Relaxed structures from a DFT study of one NO molecule in densified amorphous SiO2

They can include metastable forms, forms that only their symmetry keeps from distorting, and reference structures, such as a clean host or a free molecule. Many lattices were held, and may come from another functional. Learned potentials proposed many of the starting structures, and made any amorphous part.

A cell of the film with one added NO (1 N, 81 O and 40 Si atoms, net moment 1 μB), relaxed in r2SCAN+rVV10:
122
Lattice="11.6234 0.0906 0.259 0.0904 11.5433 0.0613 0.2577 0.0602 11.6599" pbc="T T T"
Si 0.659 8.563 0.177
O 5.561 3.891 0.701
O 4.193 6.919 0.825
O 8.323 1.241 0.977
O 9.753 5.693 1.024
O 1.147 3.276 1.139
O 6.894 8.974 1.256
Si 3.64 0.487 1.369
O 0.487 7.622 1.469
O 4.902 1.502 1.565
Si 4.978 3.081 1.981
O 4.081 10.575 2.002
O 2.372 1.136 2.147
O 9.507 3.243 2.28
Si 9.01 1.706 2.356
Si 2.018 2.706 2.378
O 3.45 3.498 2.381
Si 9.323 4.874 2.362
Si 4.168 6.865 2.456
O 10.181 0.584 2.638
O 7.759 5.209 2.573
O 9.097 9.632 2.552
Si 7.467 9.403 2.702
O 2.62 6.476 2.802
Si 1.376 7.525 2.825
O 1.975 9.024 2.905
O 5.278 5.915 3.119
O 4.435 8.327 3.133
Si 3.452 9.615 3.116
O 5.92 3.459 3.255
Si 9.99 10.684 3.43
O 6.832 10.774 3.353
O 7.858 1.498 3.499
Si 6.513 4.96 3.563
O 10.196 5.416 3.606
O 1.162 2.84 3.733
O 7.043 8.285 3.801
O 0.444 7.074 4.033
O 11.305 10.088 4.122
Si 7.539 0.158 4.386
O 3.28 10.526 4.425
O 9.056 11.01 4.71
Si 10.784 6.353 4.782
O 0.772 0.482 4.9
O 7.13 5.213 5.045
Si 0.846 2.076 5.131
O 9.695 7.447 5.279
Si 6.405 8.582 5.268
Si 0.237 10.575 5.286
N 8.129 2.563 5.434
O 5.391 9.805 5.528
O 6.999 2.738 5.688
O 4.276 0.823 5.835
O 5.666 7.257 5.818
Si 4.131 10.779 5.759
O 6.914 0.218 5.863
O 1.139 9.38 5.879
O 11.113 2.78 6.033
O 11.209 5.424 6.037
O 2.06 2.335 6.149
O 7.686 8.927 6.197
O 3.208 7.868 6.335
O 4.409 3.343 6.491
Si 7.665 5.155 6.589
Si 8.863 7.894 6.592
Si 3.535 1.994 6.673
O 10.801 10.95 6.722
Si 10.608 4.121 6.793
O 8.992 4.23 6.775
Si 2.284 9.041 6.94
Si 4.57 7.305 7.007
O 3.243 10.349 7.055
O 8.144 6.582 7.192
O 6.482 4.622 7.535
O 4.183 5.825 7.461
Si 7.173 11.634 7.536
Si 4.891 4.398 7.615
O 9.767 8.672 7.671
Si 10.001 10.264 7.931
O 6.797 1.596 8.046
O 8.61 11.078 8.026
O 3.4 1.543 8.233
O 5.148 8.207 8.222
O 6.047 10.669 8.199
O 11.108 4.098 8.328
O 1.753 8.552 8.377
O 1.039 5.997 8.686
O 4.377 3.798 9.02
Si 5.476 9.493 9.16
O 10.88 10.32 9.275
Si 1.716 7.287 9.384
Si 3.897 2.34 9.55
Si 11.513 5.087 9.539
Si 6.726 1.987 9.622
O 4.08 9.989 9.816
O 6.974 3.532 9.987
O 3.208 7.076 10.002
O 10.18 5.844 10.078
O 1.51 11.104 10.073
O 7.901 1.113 10.235
O 5.227 1.627 10.158
O 6.594 9.094 10.294
O 0.576 4.164 10.483
O 5.388 5.687 10.49
O 2.724 2.607 10.617
O 0.701 7.634 10.584
Si 11.54 10.929 10.611
Si 2.895 10.534 10.765
O 10.492 0.645 10.943
Si 6.497 4.646 11.055
Si 3.988 6.198 11.128
O 8.822 7.823 11.237
Si 8.903 0.475 11.292
Si 1.896 3.81 11.331
Si 9.231 6.245 11.332
O 7.835 5.452 11.366
Si 7.79 9.073 11.408
O 8.649 10.442 11.355
O 3.445 0.223 11.518
O 2.922 5.044 11.515
O 2.401 9.308 11.73
O 11.472 9.919 11.906

A cell of the film with one added NO (1 N, 81 O and 40 Si atoms, net moment 1 μB), relaxed in r2SCAN+rVV10:
122
Lattice="11.6234 0.0906 0.259 0.0904 11.5433 0.0613 0.2577 0.0602 11.6599" pbc="T T T"
Si 0.616 8.545 0.143
O 5.434 3.922 0.636
O 4.075 6.883 0.752
O 1.03 3.207 0.99
O 9.63 5.81 1
O 8.308 1.255 1.126
Si 3.564 0.433 1.247
O 6.809 9.196 1.262
O 4.804 1.471 1.411
O 0.472 7.561 1.407
Si 4.841 3.036 1.858
O 4.031 10.538 1.902
O 2.273 1.059 2.007
Si 1.892 2.623 2.232
O 9.59 3.348 2.193
O 3.31 3.436 2.25
Si 9.246 4.943 2.314
Si 9.066 1.841 2.434
Si 4.109 6.819 2.383
O 7.659 5.098 2.535
O 9.053 9.842 2.51
O 10.237 0.72 2.717
Si 7.422 9.67 2.684
O 2.575 6.435 2.774
Si 1.345 7.496 2.773
O 1.939 8.998 2.837
O 5.207 5.843 3.025
O 4.405 8.283 3.041
Si 3.426 9.574 3.029
O 5.771 3.339 3.151
O 6.858 11.077 3.345
Si 9.973 10.807 3.449
Si 6.383 4.818 3.473
O 1.045 2.718 3.593
O 10.046 5.555 3.566
O 8.032 1.809 3.71
O 7.035 8.525 3.766
O 0.42 7.064 3.99
O 11.259 10.12 4.106
O 3.297 10.476 4.346
Si 7.579 0.413 4.427
Si 10.711 6.433 4.737
O 9.037 11.13 4.736
O 0.732 0.445 5.015
O 6.898 4.956 4.994
Si 0.828 2.056 5.059
Si 6.417 8.672 5.248
O 9.727 7.608 5.26
O 5.447 9.922 5.522
Si 11.817 10.607 5.558
O 4.232 0.844 5.713
O 5.664 7.317 5.706
Si 4.111 10.8 5.684
O 1.158 9.326 5.779
O 6.941 0.501 5.892
O 2.086 2.423 5.986
O 11.127 2.801 5.958
O 11.05 5.449 5.967
O 3.221 7.864 6.319
O 7.661 8.897 6.25
O 4.456 3.34 6.401
O 8.883 3.962 6.449
Si 7.615 4.963 6.448
Si 3.528 2.026 6.558
Si 8.826 7.832 6.584
Si 10.484 4.101 6.664
O 10.762 10.748 6.763
Si 4.613 7.326 6.941
Si 2.278 9.038 6.878
O 8.182 6.402 6.962
O 3.218 10.363 6.975
O 4.269 5.834 7.378
Si 7.072 0.174 7.483
O 6.509 4.523 7.522
Si 4.91 4.382 7.55
O 9.64 8.549 7.783
Si 9.907 10.149 7.985
O 8.549 11.029 8.014
O 3.376 1.555 8.114
O 6.863 1.666 8.096
O 5.202 8.241 8.146
O 10.856 4.229 8.233
O 5.986 10.768 8.155
O 1.681 8.579 8.3
O 10.249 1.648 8.391
N 11.393 1.459 8.486
O 0.891 6.046 8.602
O 4.309 3.811 8.931
Si 5.437 9.551 9.088
Si 1.61 7.313 9.303
Si 3.838 2.348 9.448
O 10.733 10.266 9.357
Si 11.352 5.153 9.458
Si 6.699 2.052 9.658
O 3.988 9.959 9.691
O 3.104 7.066 9.902
O 6.924 3.604 9.984
O 1.415 11.052 10.032
O 5.171 1.673 10.1
O 10.053 5.921 10.064
O 0.451 4.158 10.341
O 6.516 9.21 10.277
O 7.861 1.238 10.372
O 5.275 5.705 10.408
O 2.619 2.598 10.471
O 0.614 7.668 10.517
Si 11.453 10.915 10.646
Si 2.821 10.49 10.671
O 10.461 0.657 11.043
Si 6.396 4.71 11.024
Si 3.864 6.186 11.041
Si 1.772 3.786 11.193
O 8.694 7.919 11.243
Si 9.102 6.343 11.312
O 8.597 10.526 11.346
O 3.399 0.185 11.389
Si 8.866 0.548 11.394
O 2.79 5.028 11.403
O 7.697 5.563 11.366
Si 7.695 9.194 11.41
O 2.365 9.27 11.663
O 11.434 9.913 11.949

A cell of the film with one added NO (1 N, 81 O and 40 Si atoms, net moment 1 μB), relaxed in r2SCAN+rVV10:
122
Lattice="11.6575 -0.2439 0.1905 -0.2482 11.7845 -0.1265 0.1936 -0.1264 11.6049" pbc="T T T"
O 1.23 5.715 0.182
O 7.486 7.849 0.218
O 2.857 9.883 0.228
Si 7.088 6.262 0.292
Si 1.685 10.969 0.271
O 4.501 2.822 0.379
Si 10.787 9.187 0.401
O 5.348 9.269 0.615
O 5.646 0.552 0.823
O 3.505 7.477 0.78
O 8.125 5.178 0.903
O -0.104 8.19 0.926
Si 9.703 4.897 0.983
Si 4.218 6.053 0.957
Si 3.855 9.006 1.12
O 10.173 3.362 1.268
O 5.797 6.179 1.299
O 9.874 9.901 1.537
Si 5.058 1.875 1.562
Si 1.591 5.388 1.736
O 1.464 11.288 1.819
O 1.012 3.914 2.041
O 3.201 5.275 1.969
O 0.011 1.489 2.056
O 10.199 5.901 2.158
Si 11.303 2.821 2.314
O 6.244 2.607 2.398
Si 11.22 7.116 2.469
O 3.872 1.553 2.623
O 0.931 6.559 2.676
O 3.718 9.262 2.719
Si 0.779 0.347 2.934
Si 10.047 9.792 3.16
N 7.615 7.194 3.259
O 7.015 8.178 3.431
O 10.54 8.243 3.456
O 10.662 3.114 3.742
O 11.152 10.857 3.683
Si 6.5 3.33 3.827
O 5.594 4.662 3.878
O 8.677 10.271 3.878
O 8.082 3.638 4.014
O 4.465 7.09 3.994
O 1.757 0.913 4.082
Si 3.286 1.437 4.14
Si 3.641 8.485 4.139
O 8.992 1.174 4.355
Si 9.33 2.749 4.545
O 2.071 8.19 4.498
Si 4.945 5.791 4.841
Si 8.234 11.531 4.814
O 3.206 2.844 4.913
O 6.866 -0.178 5.028
O 4.288 0.493 5.012
O 6.114 2.362 5.072
O 4.336 9.369 5.318
O 0.958 4.076 5.506
O 3.587 5.244 5.549
Si 5.762 0.872 5.595
Si 2.567 4.001 5.826
O 6.154 6.242 5.831
Si 1.233 8.07 5.879
O 9.824 3.148 6.023
O 11.323 7.365 6.013
O 8.869 6.185 6.174
O 8.922 11.322 6.25
Si 11.27 3.612 6.63
O 1.473 9.524 6.58
Si 7.383 6.188 6.875
Si 10.295 6.455 6.92
O 1.932 6.977 6.867
Si 4.799 9.332 6.866
O 6.387 9.588 7.071
O 5.804 0.871 7.217
O 10.997 5.056 7.28
O 2.627 3.729 7.422
O 4.396 7.865 7.454
O 11.559 2.458 7.698
O 7.119 4.894 7.811
O 7.462 7.461 7.838
O 4.192 10.545 7.762
Si 9.099 11.387 7.841
Si 2.999 7.294 8.062
Si 1.421 9.673 8.201
O 10.889 -0.025 8.348
Si 7.278 8.976 8.288
O 9.979 7.122 8.373
O 8.587 9.944 8.423
Si 5.083 0.146 8.477
O 8.477 0.851 8.566
O 11.553 9.104 8.748
O 1.752 11.121 8.706
O 3.196 5.899 8.839
Si 11.421 1.423 8.912
Si 2.477 4.421 8.865
O 2.409 8.566 8.885
O 3.862 1.081 8.978
Si 7.092 4.386 9.337
O 1.212 1.66 9.4
O 0.955 4.623 9.385
O 8.363 3.411 9.516
Si 10.875 7.862 9.48
Si 2.439 0.659 9.605
O 5.781 3.478 9.656
O 6.523 8.857 9.719
O 6.043 -0.09 9.773
Si 8.755 1.881 9.808
O 0.383 7.115 9.821
O 3.164 3.422 9.929
O 10.356 1.883 10.05
O 7.089 5.646 10.359
Si 0.43 5.662 10.508
Si 4.553 3.639 10.696
O 10.1 8.483 10.771
O 7.892 1.336 11.064
Si 6.85 0.098 11.191
O 2.601 0.365 11.188
O 10.563 5.135 11.158
O 4.449 5.172 11.156
Si 6.852 9.034 11.299
O 0.475 10.3 11.255
O 7.474 10.54 11.401

A cell of the film with one added NO (1 N, 81 O and 40 Si atoms, net moment 1 μB), relaxed in r2SCAN+rVV10:
122
Lattice="11.6575 -0.2439 0.1905 -0.2482 11.7845 -0.1265 0.1936 -0.1264 11.6049" pbc="T T T"
O 1.233 5.714 0.183
O 7.486 7.853 0.229
O 2.849 9.879 0.228
Si 7.086 6.266 0.3
Si 1.678 10.965 0.271
O 4.499 2.82 0.377
Si 10.783 9.183 0.398
O 5.34 9.273 0.604
O 5.643 0.549 0.817
O 3.502 7.476 0.777
O 8.126 5.194 0.923
O -0.107 8.186 0.921
Si 9.704 4.91 0.995
Si 4.218 6.054 0.956
Si 3.852 9.005 1.118
O 10.172 3.373 1.274
O 5.794 6.183 1.301
O 9.871 9.896 1.536
Si 5.057 1.873 1.558
Si 1.595 5.39 1.737
O 1.451 11.278 1.82
O 0.017 1.493 2.038
O 1.012 3.919 2.047
O 3.203 5.276 1.971
O 10.198 5.911 2.174
Si 11.304 2.824 2.313
O 6.246 2.602 2.392
Si 11.227 7.123 2.473
O 3.871 1.553 2.62
O 0.937 6.564 2.675
O 3.716 9.26 2.718
Si 0.773 0.353 2.928
Si 10.049 9.794 3.159
O 7.669 7.34 3.325
N 6.931 8.232 3.476
O 10.568 8.258 3.461
O 10.664 3.095 3.744
O 11.133 10.879 3.681
Si 6.502 3.322 3.822
O 5.598 4.656 3.873
O 8.668 10.254 3.876
O 8.084 3.628 4.011
O 4.483 7.092 3.99
O 1.753 0.918 4.075
Si 3.284 1.437 4.137
Si 3.648 8.484 4.137
O 8.986 1.162 4.353
Si 9.329 2.736 4.545
O 2.082 8.177 4.501
Si 4.951 5.785 4.835
Si 8.228 11.519 4.812
O 3.208 2.841 4.914
O 6.86 -0.189 5.027
O 4.283 0.489 5.007
O 6.113 2.353 5.066
O 4.335 9.369 5.319
O 0.958 4.072 5.5
O 3.587 5.245 5.537
Si 5.758 0.865 5.591
Si 2.567 4.002 5.822
O 6.162 6.23 5.824
Si 1.238 8.062 5.878
O 9.825 3.137 6.022
O 11.329 7.357 6.01
O 8.873 6.177 6.172
O 8.92 11.31 6.246
Si 11.271 3.605 6.625
O 1.476 9.519 6.576
Si 7.388 6.185 6.872
Si 10.299 6.449 6.917
O 1.935 6.972 6.87
Si 4.8 9.331 6.867
O 6.386 9.593 7.076
O 5.798 0.868 7.213
O 10.998 5.048 7.277
O 2.626 3.737 7.419
O 4.398 7.862 7.454
O 11.564 2.454 7.694
O 7.122 4.897 7.816
O 7.464 7.463 7.828
O 4.188 10.542 7.761
Si 9.1 11.384 7.838
Si 3.001 7.293 8.064
Si 1.421 9.671 8.198
O 10.889 -0.027 8.343
Si 7.28 8.976 8.287
O 9.982 7.116 8.37
O 8.588 9.944 8.424
Si 5.081 0.142 8.476
O 8.478 0.851 8.559
O 11.553 9.101 8.744
O 1.75 11.12 8.703
O 3.196 5.9 8.844
Si 11.422 1.42 8.909
Si 2.475 4.423 8.866
O 2.411 8.567 8.884
O 3.862 1.077 8.982
Si 7.095 4.388 9.342
O 1.212 1.658 9.4
O 0.953 4.623 9.389
O 8.366 3.411 9.518
Si 10.876 7.86 9.477
Si 2.438 0.656 9.607
O 5.784 3.48 9.657
O 6.53 8.849 9.72
O 6.046 -0.096 9.768
Si 8.755 1.879 9.804
O 0.385 7.115 9.819
O 3.165 3.421 9.925
O 10.356 1.88 10.047
O 7.095 5.644 10.368
Si 0.43 5.664 10.512
Si 4.553 3.639 10.694
O 10.097 8.479 10.767
O 7.891 1.333 11.058
Si 6.85 0.095 11.187
O 2.595 0.361 11.19
O 10.562 5.146 11.169
O 4.448 5.171 11.156
Si 6.852 9.034 11.301
O 0.468 10.297 11.251
O 7.475 10.539 11.4

A cell of the film with one added NO (1 N, 81 O and 40 Si atoms, net moment 1 μB), relaxed in r2SCAN+rVV10:
122
Lattice="11.6575 -0.2439 0.1905 -0.2482 11.7845 -0.1265 0.1936 -0.1264 11.6049" pbc="T T T"
O 1.24 5.71 0.196
O 7.498 7.858 0.244
O 2.878 9.888 0.201
Si 7.106 6.267 0.308
Si 1.689 10.957 0.272
O 4.465 2.844 0.37
Si 10.784 9.187 0.399
O 5.365 9.273 0.664
O 5.571 0.553 0.753
O 3.514 7.485 0.767
O -0.101 8.195 0.921
Si 9.731 4.933 1.031
O 8.151 5.212 0.957
Si 4.234 6.066 0.953
Si 3.856 9.012 1.122
O 10.218 3.405 1.315
O 5.81 6.184 1.301
Si 5.024 1.874 1.529
O 9.855 9.887 1.534
N 9.096 0.801 1.648
Si 1.614 5.416 1.754
O 1.477 11.211 1.837
O 0.191 1.513 1.934
O 3.224 5.29 1.972
O 8.065 0.465 2.073
O 1.019 3.97 2.124
O 10.218 5.937 2.214
O 6.228 2.597 2.349
Si 11.358 2.802 2.317
Si 11.253 7.151 2.488
O 3.854 1.561 2.609
O 0.973 6.609 2.676
O 3.696 9.262 2.718
Si 0.809 0.353 2.897
Si 10.04 9.808 3.16
O 10.605 8.292 3.474
O 11.092 10.949 3.632
O 10.706 2.888 3.762
Si 6.528 3.293 3.784
O 8.125 3.548 3.939
O 5.65 4.644 3.868
O 8.652 10.232 3.878
O 4.509 7.089 3.952
O 1.761 0.899 4.076
Si 3.284 1.436 4.132
Si 3.663 8.469 4.13
O 2.102 8.166 4.517
O 8.987 1.127 4.596
Si 9.351 2.693 4.581
Si 4.988 5.789 4.802
O 3.209 2.834 4.922
Si 8.213 11.443 4.887
O 6.596 11.54 4.946
O 4.287 0.477 4.981
O 6.137 2.32 5.022
O 4.374 9.345 5.304
O 0.973 4.102 5.5
O 3.624 5.244 5.514
Si 5.756 0.85 5.578
Si 2.585 4.019 5.813
O 6.193 6.267 5.786
Si 1.248 8.061 5.887
O 9.833 3.267 6.003
O 11.337 7.359 6.021
O 8.89 6.168 6.188
O 8.903 11.105 6.296
Si 11.29 3.639 6.633
O 1.48 9.522 6.579
Si 7.394 6.204 6.862
Si 10.312 6.451 6.937
O 1.944 6.972 6.881
Si 4.792 9.338 6.864
O 6.365 9.622 7.135
O 5.757 0.9 7.2
O 11.043 5.071 7.32
O 2.628 3.767 7.414
O 4.399 7.872 7.464
O 11.541 2.441 7.668
O 4.128 10.564 7.698
O 7.077 4.93 7.808
O 7.472 7.484 7.811
Si 9.088 11.328 7.871
Si 3.003 7.305 8.077
Si 1.418 9.679 8.2
Si 7.252 8.97 8.332
O 10.874 -0.043 8.351
Si 5.027 0.15 8.438
O 9.977 7.118 8.384
O 8.461 0.833 8.501
O 8.557 9.931 8.539
O 11.55 9.097 8.738
O 1.723 11.127 8.72
Si 11.394 1.417 8.898
Si 2.468 4.441 8.865
O 3.193 5.915 8.861
O 2.41 8.58 8.891
O 3.823 1.088 8.973
Si 7.084 4.399 9.326
O 1.177 1.667 9.408
O 8.35 3.409 9.443
O 0.948 4.631 9.397
Si 10.877 7.862 9.484
Si 2.407 0.668 9.617
O 5.99 -0.136 9.718
Si 8.712 1.874 9.741
O 5.775 3.494 9.653
O 6.478 8.784 9.746
O 0.391 7.123 9.83
O 3.156 3.436 9.92
O 10.308 1.873 10.02
O 7.127 5.633 10.379
Si 0.436 5.672 10.525
Si 4.543 3.659 10.686
O 10.1 8.483 10.771
O 7.797 1.348 10.97
Si 6.785 0.088 11.131
O 4.458 5.191 11.149
O 2.579 0.371 11.2
O 10.571 5.165 11.195
Si 6.84 9.025 11.311
O 0.472 10.301 11.257
O 7.433 10.544 11.339

A cell of the film with one added NO (1 N, 81 O and 40 Si atoms, net moment 1 μB), relaxed in r2SCAN+rVV10:
122
Lattice="11.6575 -0.2439 0.1905 -0.2482 11.7845 -0.1265 0.1936 -0.1264 11.6049" pbc="T T T"
O 1.231 5.71 0.196
O 7.5 7.853 0.248
O 2.88 9.897 0.204
Si 7.103 6.263 0.308
Si 1.688 10.962 0.273
O 4.475 2.868 0.384
Si 10.785 9.187 0.399
O 5.545 0.556 0.729
O 5.364 9.269 0.661
O 3.507 7.49 0.767
Si 4.228 6.07 0.948
O -0.1 8.194 0.921
Si 9.726 4.931 1.028
O 8.144 5.205 0.956
Si 3.855 9.015 1.122
O 10.217 3.406 1.312
O 5.804 6.184 1.297
Si 5.021 1.874 1.526
O 9.853 9.884 1.53
O 9.087 0.845 1.749
Si 1.609 5.415 1.753
O 1.475 11.22 1.837
O 0.169 1.511 1.934
O 3.219 5.293 1.967
N 8.036 0.463 2.071
O 1.02 3.965 2.122
O 10.21 5.939 2.208
Si 11.354 2.805 2.316
O 6.242 2.567 2.355
Si 11.247 7.15 2.486
O 3.851 1.567 2.607
O 0.964 6.604 2.678
O 3.702 9.264 2.72
Si 0.8 0.355 2.896
Si 10.037 9.809 3.156
O 10.598 8.291 3.473
O 11.092 10.945 3.633
O 10.7 2.897 3.761
Si 6.526 3.287 3.785
O 8.121 3.55 3.944
O 5.642 4.635 3.854
O 8.648 10.239 3.871
O 4.513 7.086 3.95
O 1.753 0.909 4.071
Si 3.279 1.439 4.13
Si 3.668 8.468 4.129
O 2.107 8.165 4.515
O 8.99 1.136 4.614
Si 9.35 2.703 4.587
Si 4.99 5.782 4.796
O 3.206 2.835 4.924
Si 8.21 11.447 4.883
O 6.593 11.542 4.946
O 4.283 0.478 4.977
O 6.132 2.322 5.027
O 4.38 9.341 5.305
O 0.974 4.111 5.501
O 3.628 5.243 5.513
Si 5.751 0.849 5.578
Si 2.585 4.02 5.814
O 6.201 6.25 5.778
Si 1.254 8.062 5.886
O 9.833 3.287 6.004
O 11.342 7.362 6.02
O 8.895 6.17 6.185
O 8.897 11.099 6.291
Si 11.292 3.649 6.635
O 1.489 9.521 6.58
Si 7.398 6.198 6.859
Si 10.315 6.458 6.936
O 1.948 6.971 6.878
Si 4.797 9.334 6.866
O 6.369 9.621 7.136
O 5.755 0.897 7.199
O 11.048 5.08 7.327
O 2.628 3.765 7.415
O 4.404 7.868 7.464
O 11.538 2.446 7.664
O 4.131 10.559 7.701
O 7.088 4.924 7.807
O 7.467 7.48 7.806
Si 9.09 11.325 7.865
Si 3.006 7.301 8.075
Si 1.425 9.677 8.201
O 10.878 -0.043 8.338
Si 7.258 8.966 8.33
Si 5.034 0.144 8.441
O 9.974 7.128 8.38
O 8.466 0.83 8.501
O 8.564 9.926 8.535
O 11.556 9.098 8.739
O 1.731 11.123 8.724
Si 11.398 1.416 8.889
Si 2.467 4.437 8.867
O 3.192 5.91 8.86
O 2.413 8.575 8.892
O 3.834 1.083 8.982
Si 7.089 4.396 9.326
O 1.184 1.667 9.391
O 8.352 3.403 9.45
O 0.948 4.625 9.399
Si 10.878 7.864 9.482
Si 2.412 0.668 9.617
O 6.006 -0.145 9.713
Si 8.717 1.867 9.744
O 5.776 3.496 9.654
O 6.489 8.782 9.747
O 0.387 7.119 9.824
O 3.158 3.433 9.923
O 10.315 1.865 10.018
O 7.129 5.632 10.377
Si 0.43 5.67 10.523
Si 4.545 3.666 10.688
O 10.101 8.482 10.77
O 7.809 1.338 10.975
Si 6.789 0.085 11.133
O 4.452 5.202 11.14
O 2.572 0.379 11.203
O 10.563 5.164 11.191
Si 6.843 9.02 11.314
O 0.472 10.302 11.259
O 7.436 10.54 11.35

A cell of the film with one added NO (1 N, 81 O and 40 Si atoms, net moment 1 μB), relaxed in r2SCAN+rVV10:
122
Lattice="11.6575 -0.2439 0.1905 -0.2482 11.7845 -0.1265 0.1936 -0.1264 11.6049" pbc="T T T"
O 1.216 5.753 0.211
O 7.478 7.872 0.197
O 2.787 9.887 0.241
Si 1.664 11.021 0.248
O 4.532 2.724 0.345
Si 7.072 6.292 0.287
Si 10.739 9.315 0.3
O 3.525 7.472 0.545
O 5.317 9.314 0.573
O 5.701 0.499 0.813
O -0.112 8.354 0.837
Si 4.215 6.07 0.917
Si 9.722 5.079 1.014
O 8.138 5.287 0.96
Si 3.825 8.969 1.044
O 10.189 3.563 1.342
O 5.781 6.234 1.28
O 9.752 9.985 1.395
Si 5.112 1.824 1.543
O 0.227 1.718 1.667
Si 1.582 5.575 1.786
O 1.414 11.337 1.798
O 3.188 5.434 2.012
O 10.202 6.132 2.157
O 6.308 2.573 2.347
Si 11.349 2.944 2.28
O 0.947 4.177 2.257
Si 11.236 7.353 2.421
O 3.926 1.54 2.613
O 0.96 6.833 2.624
Si 0.73 0.587 2.726
O 3.682 9.075 2.659
Si 9.959 10.002 3.015
O 10.622 8.531 3.389
O 10.894 11.282 3.38
O 10.696 2.743 3.712
Si 6.561 3.286 3.78
O 5.657 4.615 3.843
O 8.572 10.299 3.79
O 1.66 1.193 3.906
O 4.698 7.073 3.945
O 8.144 3.611 3.963
Si 3.243 1.528 4.092
Si 3.747 8.375 4.125
N 2.103 10.472 4.26
O 8.826 1.158 4.498
Si 9.339 2.679 4.547
O 2.288 7.841 4.64
O 1 10.309 4.59
Si 5.065 5.762 4.812
Si 8.105 11.47 4.823
O 3.232 2.934 4.866
O 6.484 11.52 4.877
O 4.18 0.572 5.04
O 6.138 2.317 5.011
O 4.435 9.325 5.262
O 1 4.166 5.498
O 3.68 5.29 5.538
Si 5.7 0.863 5.564
Si 2.616 4.078 5.812
O 6.273 6.175 5.815
O 9.881 3.224 5.959
O 11.459 7.267 6.017
Si 1.391 7.863 5.977
O 8.951 6.164 6.173
O 8.819 11.181 6.234
Si 11.321 3.623 6.613
O 1.753 9.295 6.688
Si 4.852 9.28 6.822
Si 7.472 6.142 6.885
Si 10.374 6.421 6.925
O 6.442 9.509 7.039
O 1.96 6.785 7.059
O 5.819 0.872 7.183
O 2.66 3.765 7.405
O 11.023 5.016 7.361
O 4.424 7.815 7.409
O 11.601 2.408 7.615
O 4.263 10.507 7.714
O 7.198 4.85 7.82
Si 9.081 11.335 7.808
O 7.516 7.402 7.869
O 10.888 -0.071 8.245
Si 3.109 7.206 8.151
O 10.035 7.155 8.332
Si 7.303 8.923 8.286
Si 1.597 9.558 8.284
Si 5.125 0.119 8.439
O 8.496 0.83 8.528
O 0.032 9.322 8.526
O 8.595 9.911 8.453
Si 11.448 1.361 8.822
O 1.892 11.022 8.756
O 3.905 1.054 8.933
Si 2.531 4.395 8.882
O 3.358 5.819 8.926
O 2.553 8.462 9.027
O 1.245 1.571 9.291
Si 7.128 4.353 9.348
O 1.017 4.638 9.419
Si 10.927 7.883 9.44
O 8.404 3.386 9.542
Si 2.496 0.627 9.58
O 5.812 3.444 9.641
O 6.078 -0.101 9.743
O 6.494 8.828 9.691
Si 8.798 1.847 9.779
O 0.412 7.132 9.812
O 3.188 3.338 9.912
O 10.406 1.833 9.979
O 7.098 5.612 10.373
Si 0.45 5.69 10.513
Si 4.579 3.557 10.683
O 10.102 8.553 10.669
O 7.946 1.296 11.04
Si 6.887 0.074 11.161
O 2.65 0.399 11.176
O 4.458 5.058 11.207
O 10.566 5.226 11.16
O 0.43 10.449 11.197
Si 6.827 9.035 11.267
O 7.5 10.511 11.352
